Relaxed surfaces of Re2CMo (P-3m1)

Miller indices refer to the conventional cell with roughly a = 2.8 Å, c = 14.4 Å. A slab's termination, or an adsorbate's site, needn't be the most stable one. Unless it was free, the lattice is the bulk crystal's, which may come from another functional.

A (0001) slab (2 C, 2 Mo and 4 Re atoms), relaxed in r2SCAN with the first 4 atoms held:
8
Lattice="2.8337 0 0 -1.4169 2.4541 0 0 0 26.7805" pbc="T T F"
Re 1.417 0.818 6.088
Re 0 1.636 8.124
Mo 1.417 0.818 10.458
C 0 1.636 11.893
Re 1.417 0.818 13.278
Re 0 1.636 15.406
C 1.417 0.818 16.825
Mo 0 1.636 18.184

A (0001) slab with H2O added as an adsorbate (14 C, 2 H, 14 Mo, 1 O and 28 Re atoms), relaxed in r2SCAN with the first 28 atoms held:
59
Lattice="-1.4169 7.3622 0 -7.0843 2.4541 0 0 0 26.7805" pbc="T T F"
Re -1.417 0.818 6.088
Re -5.667 3.272 6.088
Re -2.834 3.272 6.088
Re -7.084 5.726 6.088
Re -4.251 5.726 6.088
Re -1.417 5.726 6.088
Re -5.667 8.18 6.088
Re -2.834 1.636 8.124
Re -7.084 4.09 8.124
Re -4.251 4.09 8.124
Re -1.417 4.09 8.124
Re -5.667 6.544 8.124
Re -2.834 6.544 8.124
Re -7.084 8.998 8.124
Mo -1.417 0.818 10.458
Mo -5.667 3.272 10.458
Mo -2.834 3.272 10.458
Mo -7.084 5.726 10.458
Mo -4.251 5.726 10.458
Mo -1.417 5.726 10.458
Mo -5.667 8.18 10.458
C -2.834 1.636 11.893
C -7.084 4.09 11.893
C -4.251 4.09 11.893
C -1.417 4.09 11.893
C -5.667 6.544 11.893
C -2.834 6.544 11.893
C -7.084 8.998 11.893
Re -1.417 0.819 13.277
Re -5.667 3.272 13.277
Re -2.834 3.272 13.277
Re -7.084 5.726 13.277
Re -4.251 5.726 13.277
Re -1.417 5.726 13.277
Re -5.667 8.18 13.277
Re -2.834 1.636 15.409
Re -7.087 4.09 15.403
Re -4.249 4.088 15.403
Re -1.419 4.088 15.401
Re -5.666 6.546 15.403
Re -2.835 6.548 15.403
Re -7.081 8.998 15.401
C -1.433 0.828 16.833
C -5.664 3.27 16.816
C -2.835 3.258 16.831
C -7.088 5.724 16.815
C -4.251 5.727 16.819
C -1.415 5.728 16.813
C -5.654 8.187 16.832
Mo -2.836 1.638 18.239
Mo -7.073 4.081 18.175
Mo -4.248 4.104 18.178
Mo -1.414 4.099 18.175
Mo -5.681 6.539 18.176
Mo -2.825 6.538 18.178
Mo -7.093 8.994 18.177
O -2.876 1.663 20.57
H -2.034 2.084 20.804
H -4.195 8.09 20.805

A (0001) slab with H2O added as an adsorbate (14 C, 2 H, 14 Mo, 1 O and 28 Re atoms), relaxed in r2SCAN with the first 28 atoms held:
59
Lattice="-1.4169 7.3622 0 -7.0843 2.4541 0 0 0 26.7805" pbc="T T F"
Mo -2.834 1.636 6.103
Mo -7.084 4.09 6.103
Mo -4.251 4.09 6.103
Mo -1.417 4.09 6.103
Mo -5.667 6.544 6.103
Mo -2.834 6.544 6.103
Mo -7.084 8.998 6.103
C -1.417 0.818 7.462
C -5.667 3.272 7.462
C -2.834 3.272 7.462
C -7.084 5.726 7.462
C -4.251 5.726 7.462
C -1.417 5.726 7.462
C -5.667 8.18 7.462
Re -2.834 1.636 8.881
Re -7.084 4.09 8.881
Re -4.251 4.09 8.881
Re -1.417 4.09 8.881
Re -5.667 6.544 8.881
Re -2.834 6.544 8.881
Re -7.084 8.998 8.881
Re -1.417 0.818 11.01
Re -5.667 3.272 11.01
Re -2.834 3.272 11.01
Re -7.084 5.726 11.01
Re -4.251 5.726 11.01
Re -1.417 5.726 11.01
Re -5.667 8.18 11.01
C -2.834 1.636 12.409
C -7.085 4.09 12.409
C -4.251 4.09 12.412
C -1.416 4.09 12.41
C -5.668 6.545 12.411
C -2.833 6.544 12.409
C -7.085 8.998 12.41
Mo -1.417 0.818 13.817
Mo -5.67 3.273 13.815
Mo -2.833 3.27 13.815
Mo -7.083 5.724 13.815
Mo -4.249 5.728 13.815
Mo -1.419 5.725 13.815
Mo -5.667 8.182 13.815
Re -4.252 4.09 16.148
Re -2.823 1.626 16.173
Re -7.099 4.082 16.176
Re -1.419 4.087 16.158
Re -5.667 6.544 16.157
Re -2.833 6.557 16.173
Re -7.085 8.996 16.159
Re -5.655 3.274 18.196
Re -2.838 3.28 18.195
Re -7.069 5.733 18.196
Re -4.255 5.714 18.194
Re -1.418 5.708 18.197
Re -5.681 8.186 18.196
Re -1.423 0.814 18.255
O -1.412 0.818 20.619
H -0.568 0.383 20.805
H -1.262 1.757 20.8

A (0001) slab with NH3 added as an adsorbate (14 C, 3 H, 14 Mo, 1 N and 28 Re atoms), relaxed in r2SCAN with the first 28 atoms held:
60
Lattice="-1.4169 7.3622 0 -7.0843 2.4541 0 0 0 26.7805" pbc="T T F"
Mo -2.834 1.636 6.103
Mo -7.084 4.09 6.103
Mo -4.251 4.09 6.103
Mo -1.417 4.09 6.103
Mo -5.667 6.544 6.103
Mo -2.834 6.544 6.103
Mo -7.084 8.998 6.103
C -1.417 0.818 7.462
C -5.667 3.272 7.462
C -2.834 3.272 7.462
C -7.084 5.726 7.462
C -4.251 5.726 7.462
C -1.417 5.726 7.462
C -5.667 8.18 7.462
Re -2.834 1.636 8.881
Re -7.084 4.09 8.881
Re -4.251 4.09 8.881
Re -1.417 4.09 8.881
Re -5.667 6.544 8.881
Re -2.834 6.544 8.881
Re -7.084 8.998 8.881
Re -1.417 0.818 11.01
Re -5.667 3.272 11.01
Re -2.834 3.272 11.01
Re -7.084 5.726 11.01
Re -4.251 5.726 11.01
Re -1.417 5.726 11.01
Re -5.667 8.18 11.01
C -2.834 1.636 12.407
C -7.084 4.09 12.412
C -4.25 4.09 12.41
C -1.417 4.091 12.41
C -5.667 6.545 12.408
C -2.834 6.544 12.41
C -7.084 8.998 12.408
Mo -1.42 0.819 13.814
Mo -5.666 3.268 13.814
Mo -2.831 3.27 13.815
Mo -7.082 5.729 13.814
Mo -4.253 5.725 13.814
Mo -1.416 5.729 13.815
Mo -5.667 8.18 13.817
Re -7.085 4.09 16.141
Re -2.851 1.629 16.176
Re -4.251 4.091 16.155
Re -1.418 4.09 16.155
Re -2.833 6.544 16.155
Re -5.666 6.563 16.176
Re -7.069 8.987 16.177
Re -1.404 0.822 18.192
Re -5.677 3.285 18.192
Re -2.815 3.283 18.195
Re -7.09 5.715 18.192
Re -4.254 5.707 18.195
Re -1.435 5.741 18.196
Re -5.668 8.182 18.287
N -5.669 8.178 20.57
H -4.241 1.767 20.921
H -6.499 7.714 20.92
H -4.852 7.693 20.924

A (0001) slab with NH3 added as an adsorbate (14 C, 3 H, 14 Mo, 1 N and 28 Re atoms), relaxed in r2SCAN with the first 28 atoms held:
60
Lattice="-1.4169 7.3622 0 -7.0843 2.4541 0 0 0 26.7805" pbc="T T F"
Re -1.417 0.818 6.088
Re -5.667 3.272 6.088
Re -2.834 3.272 6.088
Re -7.084 5.726 6.088
Re -4.251 5.726 6.088
Re -1.417 5.726 6.088
Re -5.667 8.18 6.088
Re -2.834 1.636 8.124
Re -7.084 4.09 8.124
Re -4.251 4.09 8.124
Re -1.417 4.09 8.124
Re -5.667 6.544 8.124
Re -2.834 6.544 8.124
Re -7.084 8.998 8.124
Mo -1.417 0.818 10.458
Mo -5.667 3.272 10.458
Mo -2.834 3.272 10.458
Mo -7.084 5.726 10.458
Mo -4.251 5.726 10.458
Mo -1.417 5.726 10.458
Mo -5.667 8.18 10.458
C -2.834 1.636 11.893
C -7.084 4.09 11.893
C -4.251 4.09 11.893
C -1.417 4.09 11.893
C -5.667 6.544 11.893
C -2.834 6.544 11.893
C -7.084 8.998 11.893
Re -1.417 0.818 13.276
Re -5.667 3.272 13.276
Re -2.834 3.273 13.276
Re -7.084 5.726 13.276
Re -4.251 5.725 13.276
Re -1.417 5.726 13.276
Re -5.667 8.18 13.276
Re -2.835 1.64 15.401
Re -7.08 4.089 15.401
Re -4.25 4.09 15.409
Re -1.419 4.09 15.402
Re -5.666 6.542 15.402
Re -2.836 6.541 15.401
Re -7.083 9 15.402
C -1.417 0.818 16.811
C -5.651 3.28 16.833
C -2.849 3.282 16.833
C -7.081 5.724 16.815
C -4.251 5.707 16.833
C -1.42 5.724 16.815
C -5.667 8.184 16.815
Mo -2.823 1.629 18.175
Mo -7.094 4.085 18.175
Mo -1.403 4.078 18.174
Mo -5.663 6.561 18.174
Mo -2.833 6.555 18.175
Mo -7.101 8.992 18.174
Mo -4.25 4.09 18.257
N -4.252 4.083 20.569
H -4.248 3.132 20.927
H -5.078 4.555 20.926
H -3.432 4.562 20.928
